Relaxed structures from a DFT study of interstitial Cu at the As core of the 90° Shockley partial in GaAs (F-43m)

They can include metastable forms and reference structures, such as a clean host or a free molecule. Learned potentials proposed many of the starting structures, and made any amorphous part.

The defect in the dipole's cell (As288CuGa288, charge +1), relaxed in r2SCAN:
577
Lattice="19.6274 -19.6999 0.0151 21.968 19.6999 -0.0305 0 0 16.0337" pbc="T T T"
Ga 22.724 -15.996 0.009
As 15.677 -13.534 0.009
As 22.624 -13.538 0.007
Ga 18.003 -12.71 0.01
As 10.979 -10.255 0.02
As 17.97 -10.251 0.008
As 24.879 -10.234 0.001
Ga 20.292 -9.435 0.006
As 20.326 -6.976 0.007
As 27.204 -6.986 0.003
Ga 22.643 -6.155 0.004
Ga 29.508 -6.208 0.021
Ga 8.597 -6.115 0.016
Ga 15.706 -6.142 0.001
As 8.506 -3.66 0.016
As 22.762 -3.692 0.003
As 29.581 -3.742 0.038
Ga 3.814 -2.864 0.012
Ga 18.193 -2.87 0.002
Ga 25.083 -2.885 0.001
As 18.533 -0.425 0.002
Ga 1.111 0.417 0.019
As 35.443 2.81 0.016
As 21.132 2.873 0
As 14.355 2.998 -0.009
As 28.1 2.955 0.003
Ga 16.636 3.748 0.001
Ga 23.452 3.722 -0.002
Ga 37.762 3.712 -0.016
As 30.587 6.122 0.023
As 16.707 6.182 0.006
As 23.569 6.171 0
Ga 18.997 6.991 -0.001
Ga 25.893 6.986 0.001
Ga 32.939 6.958 0.002
As 12.132 9.409 -0.013
As 19.021 9.436 0.001
As 25.943 9.443 -0.001
Ga 14.429 10.196 0.024
Ga 21.316 10.267 -0.007
Ga 28.269 10.265 0.009
As 21.282 12.72 -0.012
As 28.247 12.727 -0.008
Ga 16.693 13.455 -0.01
Ga 23.583 13.547 -0.014
As 23.477 16.001 -0.025
Ga 18.859 16.794 -0.022
As 3.45 -0.414 0.075
Ga 7.909 0.397 0.057
Ga 27.674 0.508 0.12
Ga 30.598 3.656 0.139
As 14.409 12.635 0.065
Ga 31.89 -3.025 0.207
Ga 13.887 0.616 0.27
As 32.429 -0.632 0.7
Ga 11.642 0.606 1.304
As 34.72 -0.623 1.741
Ga 12.182 -6.05 1.943
As 12.244 -3.569 1.852
As 10.966 2.928 1.896
Ga 8.702 7.009 1.946
As 16.981 -16.817 2.009
Ga 19.289 -15.983 2.013
As 19.17 -13.532 2.011
As 26.044 -13.506 1.989
Ga 14.477 -12.74 2.017
Ga 21.478 -12.715 2.009
As 14.468 -10.26 2.009
As 21.44 -10.26 2.008
As 28.305 -10.258 1.99
Ga 30.614 -9.514 2.002
Ga 9.818 -9.386 2.03
Ga 16.805 -9.432 2.015
Ga 23.742 -9.435 2.009
As 30.608 -7.084 2.01
As 16.843 -6.965 2.02
As 23.768 -6.982 2.008
As 9.831 -6.897 2.015
Ga 19.18 -6.154 2.014
Ga 26.073 -6.182 2.006
As 5.028 -3.668 2.024
As 19.307 -3.693 2.019
As 26.161 -3.72 2.01
Ga 35.116 -3.041 2.004
Ga 21.642 -2.861 2.009
Ga 28.461 -2.948 2.027
Ga 14.687 -2.81 1.98
As 28.78 -0.48 1.996
As 21.946 -0.408 1.998
Ga 17.498 0.409 2.033
Ga 24.281 0.438 1.978
Ga 39.289 0.432 1.972
As 4.237 2.872 1.998
As 17.71 2.866 2.005
As 24.604 2.884 2.004
Ga 34.169 3.586 2.016
Ga 20.008 3.701 2.008
Ga 6.492 3.752 1.96
Ga 13.208 3.816 1.969
As 34.101 6.08 1.997
As 13.267 6.235 2.002
As 20.121 6.154 2.004
As 27.074 6.165 2.01
Ga 15.57 6.978 2.01
Ga 22.423 6.995 2.007
As 15.581 9.414 2.024
As 22.468 9.45 2.001
As 29.461 9.435 2.013
Ga 17.869 10.235 2.007
Ga 24.78 10.279 2.001
As 17.836 12.683 2.005
As 24.761 12.737 1.993
Ga 20.119 13.521 1.994
Ga 27.08 13.573 1.999
As 20.013 15.974 1.981
Ga 22.291 16.817 1.978
As 21.969 19.273 1.985
Ga 32.896 -6.315 2.11
Ga 7.349 -2.791 2.062
As 15.21 -0.4 2.061
Ga 4.651 0.424 2.064
Ga 26.947 3.715 2.127
Ga 29.431 6.952 2.051
As 32.867 -3.882 2.229
As 7.033 -0.338 2.202
As 31.715 2.774 2.158
Ga 31.038 0.4 2.437
As 11.756 -0.362 3.634
Ga 11.196 -2.751 3.913
As 38.087 -0.431 3.907
Ga 35.711 0.415 3.869
Ga 9.855 3.799 3.924
As 9.843 6.231 3.942
As 20.439 -16.823 4.016
Ga 22.732 -15.995 4.02
As 15.678 -13.541 4.015
As 22.618 -13.544 4.014
Ga 18.004 -12.716 4.014
Ga 24.91 -12.724 4.008
As 10.983 -10.257 4.027
As 17.973 -10.258 4.014
As 24.865 -10.276 4.01
Ga 27.16 -9.482 4
Ga 13.308 -9.384 4.006
Ga 20.293 -9.442 4.013
As 20.329 -6.984 4.013
As 27.159 -7.046 4.009
As 13.327 -6.897 3.983
Ga 29.468 -6.341 4.013
Ga 22.641 -6.157 4.011
Ga 15.684 -6.109 4.022
Ga 8.676 -5.998 4.026
As 29.465 -3.922 4.009
As 36.246 -3.772 4.026
As 22.758 -3.699 4.01
As 15.78 -3.643 4.032
As 8.703 -3.492 4.03
Ga 3.79 -2.876 4.017
Ga 18.161 -2.851 4.022
Ga 25.068 -2.878 4.012
As 3.448 -0.421 4.017
As 25.339 -0.422 3.991
Ga 1.134 0.423 3.994
Ga 14.054 0.394 4.049
Ga 20.855 0.424 4.039
Ga 27.637 0.397 3.955
As 14.28 2.867 3.958
As 21.139 2.874 4.011
As 35.421 2.857 3.998
As 7.571 2.997 3.99
Ga 16.574 3.679 4.003
Ga 23.46 3.718 4.017
Ga 37.761 3.703 3.977
As 16.677 6.133 4.011
As 23.584 6.175 4.006
Ga 12.133 7.013 4.003
Ga 18.973 6.959 4.007
Ga 25.908 7.009 4.016
Ga 32.943 6.953 4.012
As 12.128 9.441 4.01
As 19.009 9.411 4.006
As 25.965 9.472 4.003
Ga 14.438 10.185 4.035
Ga 21.304 10.253 4.005
Ga 28.299 10.309 4.01
As 21.274 12.707 3.998
As 28.308 12.79 3.997
Ga 16.692 13.476 4.015
Ga 23.573 13.536 3.994
As 23.461 15.988 3.984
Ga 18.859 16.816 3.976
As 18.514 -0.407 4.081
As 28.153 2.821 4.065
Ga 30.574 3.625 4.149
As 30.595 6.105 4.076
As 14.427 12.615 4.073
Ga 31.678 -3.053 4.226
Ga 8.072 0.608 4.288
As 31.164 -0.644 4.75
Ga 10.309 0.598 5.327
As 28.872 -0.626 5.784
As 34.795 -0.481 5.911
Ga 39.257 0.421 5.925
As 10.937 2.922 5.906
As 16.961 -16.824 6.015
Ga 19.275 -15.995 6.02
As 19.162 -13.54 6.022
As 26.042 -13.505 6.026
Ga 14.513 -12.697 6.018
Ga 21.471 -12.724 6.021
As 21.432 -10.267 6.02
As 28.307 -10.262 6.004
As 14.487 -10.231 6.006
Ga 30.609 -9.489 6.031
Ga 9.818 -9.386 6.03
Ga 16.821 -9.422 6.016
Ga 23.734 -9.445 6.012
As 30.605 -7.058 6.04
As 16.857 -6.963 6.011
As 23.757 -6.994 6.017
As 9.831 -6.898 6.028
Ga 19.191 -6.153 6.016
Ga 26.061 -6.205 6.015
Ga 12.179 -6.05 6.008
As 26.132 -3.756 6.018
As 5.003 -3.697 6.013
As 19.318 -3.697 6.013
As 12.232 -3.564 6.006
Ga 28.431 -3.03 5.995
Ga 21.651 -2.864 6.017
Ga 35.087 -2.947 6.009
Ga 7.31 -2.81 6.013
As 21.982 -0.416 6.026
Ga 24.294 0.444 6.013
As 4.232 2.877 6.013
As 17.687 2.863 6.015
As 24.609 2.889 6.016
Ga 13.226 3.711 5.971
Ga 19.998 3.69 6.012
Ga 26.959 3.714 6.023
Ga 34.239 3.696 6.037
Ga 6.497 3.754 6.019
As 20.115 6.147 6.012
As 13.252 6.161 5.992
As 27.07 6.171 6.016
As 34.157 6.157 6.011
Ga 8.707 6.998 5.964
Ga 15.55 6.95 6.016
Ga 22.421 6.984 6.01
Ga 29.413 6.986 6.049
As 15.575 9.391 6.034
As 22.464 9.44 6.007
As 29.455 9.458 6.021
Ga 17.866 10.216 6.009
Ga 24.776 10.268 6.007
As 17.843 12.662 6.005
As 24.751 12.723 5.998
Ga 20.118 13.529 5.998
Ga 27.068 13.551 5.996
As 20.013 15.987 5.983
Ga 22.294 16.828 5.986
As 21.98 19.287 5.962
Ga 32.902 -6.302 6.084
Ga 14.644 -2.781 6.059
As 6.753 -0.401 6.094
Ga 4.474 0.415 6.054
Ga 17.321 0.418 6.08
As 32.876 -3.866 6.153
As 14.93 -0.332 6.201
As 31.911 2.825 6.151
Ga 32.571 0.442 6.425
As 10.2 -0.388 7.637
Ga 10.818 -2.774 7.913
As 25.508 -0.418 7.944
Ga 27.893 0.429 7.899
Ga 35.939 0.389 7.874
Ga 9.87 3.769 7.927
As 20.429 -16.825 8.028
Ga 22.722 -15.996 8.028
As 15.681 -13.53 8.026
As 22.622 -13.539 8.025
Ga 18.005 -12.708 8.028
Ga 24.905 -12.681 8.018
As 10.982 -10.247 8.037
As 17.972 -10.249 8.026
As 24.878 -10.237 8.018
Ga 13.318 -9.411 8.014
Ga 20.293 -9.434 8.024
Ga 27.182 -9.441 8.008
As 20.328 -6.975 8.025
As 27.203 -6.991 8.02
As 13.359 -6.941 7.991
Ga 22.644 -6.153 8.023
Ga 29.507 -6.21 8.038
Ga 8.598 -6.113 8.034
Ga 15.708 -6.138 8.019
As 29.567 -3.751 8.034
As 36.24 -3.801 7.991
As 8.506 -3.658 8.034
As 15.836 -3.683 8.015
As 22.769 -3.691 8.023
Ga 3.814 -2.863 8.029
Ga 18.195 -2.868 8.023
Ga 25.087 -2.862 8.016
As 18.537 -0.424 8.024
As 38.233 -0.438 7.96
Ga 1.11 0.417 8.036
Ga 20.855 0.423 8.012
As 35.447 2.825 8.018
As 7.627 2.878 8
As 21.132 2.872 8.017
As 28.18 2.867 7.99
As 14.353 2.998 8.009
Ga 16.633 3.749 8.019
Ga 23.455 3.715 8.014
Ga 37.76 3.713 8.002
As 30.599 6.116 8.041
As 9.837 6.203 7.964
As 16.705 6.183 8.023
As 23.573 6.169 8.016
Ga 12.134 6.977 7.995
Ga 18.995 6.992 8.016
Ga 25.898 6.991 8.017
Ga 32.939 6.967 8.012
As 12.13 9.41 8.007
As 19.02 9.437 8.018
As 25.942 9.447 8.014
Ga 14.43 10.19 8.036
Ga 21.314 10.269 8.01
Ga 28.269 10.27 8.025
As 21.281 12.722 8.004
As 28.248 12.731 8.01
Ga 16.692 13.456 8.001
Ga 23.583 13.549 8.003
As 23.477 16.003 7.992
Ga 18.859 16.797 7.989
As 3.45 -0.414 8.093
Ga 7.909 0.398 8.075
Ga 30.581 3.635 8.091
As 14.412 12.627 8.07
Ga 31.878 -3.034 8.208
Ga 13.885 0.616 8.289
As 32.451 -0.643 8.684
Ga 11.641 0.607 9.322
As 34.728 -0.627 9.743
As 12.244 -3.568 9.87
As 28.809 -0.467 9.947
As 10.966 2.928 9.913
As 16.977 -16.817 10.028
Ga 19.286 -15.984 10.034
As 19.17 -13.532 10.03
As 26.044 -13.506 10.007
Ga 14.475 -12.74 10.03
Ga 21.478 -12.714 10.028
As 14.469 -10.26 10.026
As 21.441 -10.259 10.026
As 28.304 -10.257 10.009
Ga 30.611 -9.508 10.023
Ga 9.818 -9.386 10.045
Ga 16.806 -9.431 10.032
Ga 23.743 -9.432 10.026
As 30.604 -7.077 10.033
As 16.846 -6.964 10.038
As 23.773 -6.978 10.025
As 9.831 -6.896 10.033
Ga 19.183 -6.152 10.032
Ga 26.077 -6.172 10.021
Ga 12.182 -6.049 9.961
As 5.027 -3.667 10.042
As 19.314 -3.691 10.038
As 26.177 -3.711 10.02
Ga 35.125 -3.044 10.01
Ga 21.651 -2.856 10.025
Ga 28.481 -2.925 10.032
Ga 14.686 -2.81 9.998
As 21.985 -0.408 10.01
Ga 17.497 0.41 10.05
Ga 24.342 0.43 9.963
Ga 39.281 0.431 9.981
As 4.237 2.872 10.016
As 17.709 2.867 10.022
As 24.623 2.879 10.004
Ga 34.154 3.583 10.014
Ga 20.006 3.702 10.021
Ga 26.982 3.691 10.002
Ga 6.491 3.753 9.978
Ga 13.207 3.817 9.987
As 34.101 6.078 10.007
As 13.266 6.236 10.02
As 20.12 6.156 10.02
As 27.078 6.154 10.012
Ga 8.701 7.01 9.964
Ga 15.569 6.98 10.028
Ga 22.423 6.996 10.017
Ga 29.427 6.956 10.046
As 15.579 9.415 10.041
As 29.461 9.439 10.028
As 22.467 9.451 10.016
Ga 17.868 10.237 10.023
Ga 24.78 10.282 10.015
As 17.834 12.684 10.018
As 24.76 12.739 10.01
Ga 20.117 13.523 10.01
Ga 27.079 13.574 10.016
As 20.01 15.976 9.995
Ga 22.289 16.817 9.994
As 21.963 19.274 9.999
Ga 32.901 -6.335 10.114
Ga 7.349 -2.79 10.08
As 15.209 -0.4 10.079
Ga 4.65 0.424 10.081
As 31.706 2.78 10.133
As 32.886 -3.91 10.208
As 7.033 -0.338 10.219
Ga 31.068 0.4 10.379
As 11.755 -0.362 11.651
Ga 11.195 -2.751 11.93
As 38.088 -0.433 11.922
Ga 27.697 0.412 11.915
Ga 35.708 0.402 11.878
Ga 9.855 3.799 11.942
As 20.44 -16.823 12.034
Ga 22.733 -15.993 12.038
As 15.672 -13.546 12.03
As 22.62 -13.542 12.032
Ga 18.001 -12.719 12.032
Ga 24.911 -12.72 12.026
As 10.981 -10.265 12.043
As 17.973 -10.26 12.031
As 24.868 -10.271 12.027
Ga 27.162 -9.474 12.019
Ga 13.306 -9.389 12.021
Ga 20.294 -9.44 12.03
As 20.334 -6.982 12.03
As 27.162 -7.035 12.027
As 13.326 -6.901 12
Ga 29.466 -6.316 12.037
Ga 22.648 -6.152 12.028
Ga 15.684 -6.111 12.039
Ga 8.676 -5.999 12.043
As 29.477 -3.889 12.031
As 36.246 -3.777 12.038
As 22.776 -3.694 12.026
As 15.781 -3.645 12.048
As 8.703 -3.493 12.047
Ga 3.787 -2.876 12.034
Ga 18.163 -2.85 12.036
Ga 25.09 -2.868 12.021
As 3.445 -0.421 12.034
As 25.39 -0.415 12.001
Ga 1.13 0.422 12.01
Ga 20.865 0.422 12.037
As 28.124 2.847 12.029
As 35.4 2.842 12.005
As 14.281 2.868 11.975
As 21.141 2.874 12.02
As 7.572 2.997 12.007
Ga 16.574 3.681 12.02
Ga 23.462 3.717 12.002
Ga 37.751 3.698 11.998
As 16.677 6.135 12.029
As 9.844 6.232 11.96
As 23.584 6.175 12.015
Ga 32.935 6.943 12.017
Ga 12.133 7.014 12.021
Ga 18.973 6.961 12.022
Ga 25.909 7.006 12.008
As 12.128 9.442 12.028
As 19.008 9.413 12.022
As 25.964 9.47 12.015
Ga 21.303 10.253 12.02
Ga 28.297 10.308 12.023
As 21.272 12.708 12.014
As 28.307 12.79 12.015
Ga 16.691 13.473 12.03
Ga 23.572 13.535 12.012
As 23.458 15.988 12.001
Ga 18.859 16.813 11.992
As 18.521 -0.407 12.093
Ga 14.053 0.394 12.065
Ga 30.533 3.625 12.105
As 30.587 6.104 12.079
Ga 14.438 10.187 12.054
As 14.425 12.616 12.091
Ga 31.726 -3.097 12.199
Ga 8.071 0.608 12.305
As 31.308 -0.69 12.621
Ga 10.309 0.598 13.345
As 29.084 -0.541 13.71
As 34.843 -0.496 13.946
Ga 39.254 0.417 13.942
As 10.938 2.922 13.923
As 16.959 -16.827 14.031
Ga 19.275 -15.994 14.036
As 19.163 -13.539 14.038
As 26.043 -13.503 14.043
Ga 14.497 -12.722 14.034
Ga 21.474 -12.719 14.037
As 21.439 -10.261 14.036
As 28.309 -10.259 14.021
As 14.476 -10.25 14.022
Ga 30.609 -9.484 14.048
Ga 9.818 -9.391 14.044
Ga 16.813 -9.432 14.032
Ga 23.742 -9.432 14.029
As 16.854 -6.971 14.027
As 23.773 -6.976 14.034
As 9.83 -6.902 14.045
Ga 19.189 -6.157 14.031
Ga 26.081 -6.174 14.032
Ga 12.178 -6.053 14.024
As 5.002 -3.698 14.03
As 19.319 -3.7 14.027
As 26.179 -3.709 14.034
As 12.231 -3.566 14.022
Ga 28.495 -2.968 14.041
Ga 35.098 -2.964 14.031
Ga 21.653 -2.866 14.025
Ga 7.309 -2.811 14.03
As 21.982 -0.416 14.032
Ga 24.287 0.457 13.986
As 4.233 2.877 14.03
As 17.69 2.863 14.03
As 24.588 2.897 14.022
Ga 13.227 3.71 13.988
Ga 20.003 3.69 14.022
Ga 26.922 3.731 13.981
Ga 6.498 3.755 14.036
As 20.116 6.147 14.026
As 34.126 6.119 14.026
As 13.253 6.16 14.009
As 27.06 6.181 14.024
Ga 8.708 7 13.981
Ga 15.55 6.953 14.034
Ga 22.422 6.983 14.019
Ga 29.406 6.981 14.048
As 22.465 9.438 14.022
As 29.454 9.454 14.036
Ga 17.866 10.217 14.027
Ga 24.778 10.263 14.021
As 17.841 12.663 14.024
As 24.751 12.72 14.015
Ga 20.117 13.528 14.016
Ga 27.067 13.549 14.012
As 20.01 15.986 14.002
Ga 22.292 16.826 14.004
As 21.978 19.286 13.979
As 30.607 -7.05 14.056
Ga 32.906 -6.299 14.108
Ga 14.643 -2.782 14.074
As 6.752 -0.402 14.111
Ga 4.473 0.415 14.07
Ga 17.322 0.418 14.09
Ga 34.244 3.651 14.065
As 15.574 9.395 14.054
As 32.88 -3.864 14.176
As 14.931 -0.333 14.216
As 31.804 2.741 14.156
Ga 32.598 0.364 14.416
Cu 29.638 1.455 14.867
As 10.2 -0.389 15.654
Ga 10.818 -2.775 15.929
Ga 35.953 0.378 15.917
Ga 9.871 3.768 15.943
As 20.431 -16.825 16.042
Ga 24.906 -12.679 16.034
Ga 13.315 -9.418 16.031
Ga 27.183 -9.438 16.023
As 13.356 -6.946 16.007
As 36.24 -3.803 16.022
As 15.834 -3.686 16.03
As 25.412 -0.417 15.97
As 38.245 -0.44 15.987
Ga 20.849 0.425 16.018
As 7.628 2.878 16.016
As 9.838 6.203 15.98
Ga 12.136 6.976 16.01
